Relaxed surfaces of Mo5B5In (Cmmm)

Miller indices refer to the conventional cell with roughly a = 3.1 Å, b = 52.7 Å, c = 3.1 Å. A slab's termination, or an adsorbate's site, needn't be the most stable one. Unless it was free, the lattice is the bulk crystal's, which may come from another functional.

A (010) slab (10 B, 2 In and 10 Mo atoms), relaxed in r2SCAN:
22
Lattice="3.0977 0 0 0 3.1205 0 0 0 38.094" pbc="T T F"
In 0 0 7.223
Mo 1.549 1.56 9.379
B 0 0 10.046
B 1.549 0 11.048
Mo 0 1.56 11.802
Mo 1.549 0 13.563
B 0 1.56 14.29
B 0 0 15.313
Mo 1.549 1.56 16.02
Mo 0 0 17.828
B 1.549 1.56 18.532
B 0 1.56 19.562
Mo 1.549 0 20.266
Mo 0 1.56 22.074
B 1.549 0 22.781
B 1.549 1.56 23.804
Mo 0 0 24.531
Mo 1.549 1.56 26.293
B 0 0 27.046
B 1.549 0 28.048
Mo 0 1.56 28.715
In 1.549 0 30.871

A (010) slab with O added as an adsorbate (40 B, 8 In, 40 Mo and 1 O atoms), relaxed in r2SCAN with the first 76 atoms held:
89
Lattice="0 6.241 0 -6.1955 -3.1205 0 0 0 38.094" pbc="T T F"
In -3.098 0 5.973
In 0 0 5.973
In -3.098 3.12 5.973
In 0 3.12 5.973
Mo -4.647 -1.56 8.129
Mo -4.647 1.56 8.129
Mo -1.549 1.56 8.129
Mo -1.549 4.681 8.129
B -3.098 0 8.796
B 0 0 8.796
B -3.098 3.12 8.796
B 0 3.12 8.796
B -4.647 0 9.798
B -1.549 0 9.798
B -4.647 3.12 9.798
B -1.549 3.12 9.798
Mo -3.098 -1.56 10.552
Mo -3.098 1.56 10.552
Mo 0 1.56 10.552
Mo 0 4.681 10.552
Mo -4.647 0 12.313
Mo -1.549 0 12.313
Mo -4.647 3.12 12.313
Mo -1.549 3.12 12.313
B -3.098 -1.56 13.04
B -3.098 1.56 13.04
B 0 1.56 13.04
B 0 4.681 13.04
B -3.098 0 14.063
B 0 0 14.063
B -3.098 3.12 14.063
B 0 3.12 14.063
Mo -4.647 -1.56 14.77
Mo -4.647 1.56 14.77
Mo -1.549 1.56 14.77
Mo -1.549 4.681 14.77
Mo -3.098 0 16.578
Mo 0 0 16.578
Mo -3.098 3.12 16.578
Mo 0 3.12 16.578
B -4.647 -1.56 17.282
B -4.647 1.56 17.282
B -1.549 1.56 17.282
B -1.549 4.681 17.282
B -3.098 -1.56 18.312
B -3.098 1.56 18.312
B 0 1.56 18.312
B 0 4.681 18.312
Mo -4.647 0 19.016
Mo -1.549 0 19.016
Mo -4.647 3.12 19.016
Mo -1.549 3.12 19.016
Mo -3.098 -1.56 20.824
Mo -3.098 1.56 20.824
Mo 0 1.56 20.824
Mo 0 4.681 20.824
B -4.647 0 21.531
B -1.549 0 21.531
B -4.647 3.12 21.531
B -1.549 3.12 21.531
B -4.647 -1.56 22.554
B -4.647 1.56 22.554
B -1.549 1.56 22.554
B -1.549 4.681 22.554
Mo -3.098 0 23.281
Mo 0 0 23.281
Mo -3.098 3.12 23.281
Mo 0 3.12 23.281
Mo -4.647 -1.56 25.043
Mo -4.647 1.56 25.043
Mo -1.549 1.56 25.043
Mo -1.549 4.681 25.043
B -3.098 0 25.796
B 0 0 25.796
B -3.098 3.12 25.796
B 0 3.12 25.796
B -4.658 0 26.824
B -1.544 0 26.762
B -4.652 3.121 26.835
B -1.534 3.121 26.791
Mo -3.103 1.566 27.43
Mo -3.103 4.675 27.43
Mo -6.186 -1.569 27.501
Mo -6.186 1.57 27.5
In -1.692 0 29.493
In -1.503 3.121 29.453
In -4.493 -1.684 30.051
In -4.488 1.702 30.055
O -3.409 0.005 30.827

A (010) slab with O added as an adsorbate (40 B, 8 In, 40 Mo and 1 O atoms), relaxed in r2SCAN with the first 76 atoms held:
89
Lattice="0 6.241 0 -6.1955 -3.1205 0 0 0 38.094" pbc="T T F"
In -3.098 0 5.973
In 0 0 5.973
In -3.098 3.12 5.973
In 0 3.12 5.973
Mo -4.647 -1.56 8.129
Mo -4.647 1.56 8.129
Mo -1.549 1.56 8.129
Mo -1.549 4.681 8.129
B -3.098 0 8.796
B 0 0 8.796
B -3.098 3.12 8.796
B 0 3.12 8.796
B -4.647 0 9.798
B -1.549 0 9.798
B -4.647 3.12 9.798
B -1.549 3.12 9.798
Mo -3.098 -1.56 10.552
Mo -3.098 1.56 10.552
Mo 0 1.56 10.552
Mo 0 4.681 10.552
Mo -4.647 0 12.313
Mo -1.549 0 12.313
Mo -4.647 3.12 12.313
Mo -1.549 3.12 12.313
B -3.098 -1.56 13.04
B -3.098 1.56 13.04
B 0 1.56 13.04
B 0 4.681 13.04
B -3.098 0 14.063
B 0 0 14.063
B -3.098 3.12 14.063
B 0 3.12 14.063
Mo -4.647 -1.56 14.77
Mo -4.647 1.56 14.77
Mo -1.549 1.56 14.77
Mo -1.549 4.681 14.77
Mo -3.098 0 16.578
Mo 0 0 16.578
Mo -3.098 3.12 16.578
Mo 0 3.12 16.578
B -4.647 -1.56 17.282
B -4.647 1.56 17.282
B -1.549 1.56 17.282
B -1.549 4.681 17.282
B -3.098 -1.56 18.312
B -3.098 1.56 18.312
B 0 1.56 18.312
B 0 4.681 18.312
Mo -4.647 0 19.016
Mo -1.549 0 19.016
Mo -4.647 3.12 19.016
Mo -1.549 3.12 19.016
Mo -3.098 -1.56 20.824
Mo -3.098 1.56 20.824
Mo 0 1.56 20.824
Mo 0 4.681 20.824
B -4.647 0 21.531
B -1.549 0 21.531
B -4.647 3.12 21.531
B -1.549 3.12 21.531
B -4.647 -1.56 22.554
B -4.647 1.56 22.554
B -1.549 1.56 22.554
B -1.549 4.681 22.554
Mo -3.098 0 23.281
Mo 0 0 23.281
Mo -3.098 3.12 23.281
Mo 0 3.12 23.281
Mo -4.647 -1.56 25.043
Mo -4.647 1.56 25.043
Mo -1.549 1.56 25.043
Mo -1.549 4.681 25.043
B -3.098 0 25.796
B 0 0 25.796
B -3.098 3.12 25.796
B 0 3.12 25.796
B -4.64 0 26.8
B -1.561 0 26.769
B -4.635 3.12 26.769
B -1.555 3.12 26.8
Mo 0 1.554 27.447
Mo 0 4.687 27.447
Mo -3.098 -1.56 27.513
Mo -3.098 1.56 27.513
In -4.692 0 29.559
In -1.543 0 29.585
In -4.653 3.12 29.585
In -1.504 3.12 29.559
O 0 0 30.93

A (010) slab (40 B, 8 In and 40 Mo atoms), relaxed in r2SCAN with the first 76 atoms held:
88
Lattice="0 6.241 0 -6.1955 -3.1205 0 0 0 38.094" pbc="T T F"
In -3.098 0 5.973
In 0 0 5.973
In -3.098 3.12 5.973
In 0 3.12 5.973
Mo -4.647 -1.56 8.129
Mo -4.647 1.56 8.129
Mo -1.549 1.56 8.129
Mo -1.549 4.681 8.129
B -3.098 0 8.796
B 0 0 8.796
B -3.098 3.12 8.796
B 0 3.12 8.796
B -4.647 0 9.798
B -1.549 0 9.798
B -4.647 3.12 9.798
B -1.549 3.12 9.798
Mo -3.098 -1.56 10.552
Mo -3.098 1.56 10.552
Mo 0 1.56 10.552
Mo 0 4.681 10.552
Mo -4.647 0 12.313
Mo -1.549 0 12.313
Mo -4.647 3.12 12.313
Mo -1.549 3.12 12.313
B -3.098 -1.56 13.04
B -3.098 1.56 13.04
B 0 1.56 13.04
B 0 4.681 13.04
B -3.098 0 14.063
B 0 0 14.063
B -3.098 3.12 14.063
B 0 3.12 14.063
Mo -4.647 -1.56 14.77
Mo -4.647 1.56 14.77
Mo -1.549 1.56 14.77
Mo -1.549 4.681 14.77
Mo -3.098 0 16.578
Mo 0 0 16.578
Mo -3.098 3.12 16.578
Mo 0 3.12 16.578
B -4.647 -1.56 17.282
B -4.647 1.56 17.282
B -1.549 1.56 17.282
B -1.549 4.681 17.282
B -3.098 -1.56 18.312
B -3.098 1.56 18.312
B 0 1.56 18.312
B 0 4.681 18.312
Mo -4.647 0 19.016
Mo -1.549 0 19.016
Mo -4.647 3.12 19.016
Mo -1.549 3.12 19.016
Mo -3.098 -1.56 20.824
Mo -3.098 1.56 20.824
Mo 0 1.56 20.824
Mo 0 4.681 20.824
B -4.647 0 21.531
B -1.549 0 21.531
B -4.647 3.12 21.531
B -1.549 3.12 21.531
B -4.647 -1.56 22.554
B -4.647 1.56 22.554
B -1.549 1.56 22.554
B -1.549 4.681 22.554
Mo -3.098 0 23.281
Mo 0 0 23.281
Mo -3.098 3.12 23.281
Mo 0 3.12 23.281
Mo -4.647 -1.56 25.043
Mo -4.647 1.56 25.043
Mo -1.549 1.56 25.043
Mo -1.549 4.681 25.043
B -3.098 0 25.796
B 0 0 25.796
B -3.098 3.12 25.796
B 0 3.12 25.796
B -4.646 0 26.795
B -1.549 0 26.795
B -4.646 3.121 26.796
B -1.548 3.121 26.795
Mo -3.097 -1.56 27.468
Mo -3.097 1.561 27.468
Mo 0 1.56 27.468
Mo 0 4.681 27.468
In -4.642 0.002 29.626
In -1.546 0.002 29.626
In -4.643 3.121 29.635
In -1.545 3.123 29.629

A (010) slab (40 B, 8 In and 40 Mo atoms), relaxed in HSE06+D4 with the first 76 atoms held:
88
Lattice="0 6.241 0 -6.1955 -3.1205 0 0 0 38.094" pbc="T T F"
In -3.098 0 5.973
In 0 0 5.973
In -3.098 3.12 5.973
In 0 3.12 5.973
Mo -4.647 -1.56 8.129
Mo -4.647 1.56 8.129
Mo -1.549 1.56 8.129
Mo -1.549 4.681 8.129
B -3.098 0 8.796
B 0 0 8.796
B -3.098 3.12 8.796
B 0 3.12 8.796
B -4.647 0 9.798
B -1.549 0 9.798
B -4.647 3.12 9.798
B -1.549 3.12 9.798
Mo -3.098 -1.56 10.552
Mo -3.098 1.56 10.552
Mo 0 1.56 10.552
Mo 0 4.681 10.552
Mo -4.647 0 12.313
Mo -1.549 0 12.313
Mo -4.647 3.12 12.313
Mo -1.549 3.12 12.313
B -3.098 -1.56 13.04
B -3.098 1.56 13.04
B 0 1.56 13.04
B 0 4.681 13.04
B -3.098 0 14.063
B 0 0 14.063
B -3.098 3.12 14.063
B 0 3.12 14.063
Mo -4.647 -1.56 14.77
Mo -4.647 1.56 14.77
Mo -1.549 1.56 14.77
Mo -1.549 4.681 14.77
Mo -3.098 0 16.578
Mo 0 0 16.578
Mo -3.098 3.12 16.578
Mo 0 3.12 16.578
B -4.647 -1.56 17.282
B -4.647 1.56 17.282
B -1.549 1.56 17.282
B -1.549 4.681 17.282
B -3.098 -1.56 18.312
B -3.098 1.56 18.312
B 0 1.56 18.312
B 0 4.681 18.312
Mo -4.647 0 19.016
Mo -1.549 0 19.016
Mo -4.647 3.12 19.016
Mo -1.549 3.12 19.016
Mo -3.098 -1.56 20.824
Mo -3.098 1.56 20.824
Mo 0 1.56 20.824
Mo 0 4.681 20.824
B -4.647 0 21.531
B -1.549 0 21.531
B -4.647 3.12 21.531
B -1.549 3.12 21.531
B -4.647 -1.56 22.554
B -4.647 1.56 22.554
B -1.549 1.56 22.554
B -1.549 4.681 22.554
Mo -3.098 0 23.281
Mo 0 0 23.281
Mo -3.098 3.12 23.281
Mo 0 3.12 23.281
Mo -4.647 -1.56 25.043
Mo -4.647 1.56 25.043
Mo -1.549 1.56 25.043
Mo -1.549 4.681 25.043
B -3.098 0 25.796
B 0 0 25.796
B -3.098 3.12 25.796
B 0 3.12 25.796
B -4.647 0 26.77
B -1.549 0 26.77
B -4.647 3.12 26.77
B -1.549 3.12 26.77
Mo -3.098 -1.56 27.429
Mo -3.098 1.56 27.429
Mo 0 1.56 27.429
Mo 0 4.681 27.429
In -4.647 0 29.523
In -1.549 0 29.523
In -4.647 3.12 29.523
In -1.549 3.12 29.523

A (010) slab with O added as an adsorbate (40 B, 8 In, 40 Mo and 1 O atoms), relaxed in HSE06+D4 with the first 76 atoms held:
89
Lattice="0 6.241 0 -6.1955 -3.1205 0 0 0 38.094" pbc="T T F"
In -3.098 0 5.973
In 0 0 5.973
In -3.098 3.12 5.973
In 0 3.12 5.973
Mo -4.647 -1.56 8.129
Mo -4.647 1.56 8.129
Mo -1.549 1.56 8.129
Mo -1.549 4.681 8.129
B -3.098 0 8.796
B 0 0 8.796
B -3.098 3.12 8.796
B 0 3.12 8.796
B -4.647 0 9.798
B -1.549 0 9.798
B -4.647 3.12 9.798
B -1.549 3.12 9.798
Mo -3.098 -1.56 10.552
Mo -3.098 1.56 10.552
Mo 0 1.56 10.552
Mo 0 4.681 10.552
Mo -4.647 0 12.313
Mo -1.549 0 12.313
Mo -4.647 3.12 12.313
Mo -1.549 3.12 12.313
B -3.098 -1.56 13.04
B -3.098 1.56 13.04
B 0 1.56 13.04
B 0 4.681 13.04
B -3.098 0 14.063
B 0 0 14.063
B -3.098 3.12 14.063
B 0 3.12 14.063
Mo -4.647 -1.56 14.77
Mo -4.647 1.56 14.77
Mo -1.549 1.56 14.77
Mo -1.549 4.681 14.77
Mo -3.098 0 16.578
Mo 0 0 16.578
Mo -3.098 3.12 16.578
Mo 0 3.12 16.578
B -4.647 -1.56 17.282
B -4.647 1.56 17.282
B -1.549 1.56 17.282
B -1.549 4.681 17.282
B -3.098 -1.56 18.312
B -3.098 1.56 18.312
B 0 1.56 18.312
B 0 4.681 18.312
Mo -4.647 0 19.016
Mo -1.549 0 19.016
Mo -4.647 3.12 19.016
Mo -1.549 3.12 19.016
Mo -3.098 -1.56 20.824
Mo -3.098 1.56 20.824
Mo 0 1.56 20.824
Mo 0 4.681 20.824
B -4.647 0 21.531
B -1.549 0 21.531
B -4.647 3.12 21.531
B -1.549 3.12 21.531
B -4.647 -1.56 22.554
B -4.647 1.56 22.554
B -1.549 1.56 22.554
B -1.549 4.681 22.554
Mo -3.098 0 23.281
Mo 0 0 23.281
Mo -3.098 3.12 23.281
Mo 0 3.12 23.281
Mo -4.647 -1.56 25.043
Mo -4.647 1.56 25.043
Mo -1.549 1.56 25.043
Mo -1.549 4.681 25.043
B -3.098 0 25.796
B 0 0 25.796
B -3.098 3.12 25.796
B 0 3.12 25.796
B -1.557 0 26.748
B -4.639 3.12 26.748
B -4.642 0 26.77
B -1.554 3.12 26.77
Mo 0 1.556 27.409
Mo 0 4.685 27.409
Mo -3.098 -1.56 27.465
Mo -3.098 1.56 27.465
In -4.681 0 29.427
In -1.515 3.12 29.427
In -1.537 0 29.497
In -4.659 3.12 29.497
O 0 0 30.833
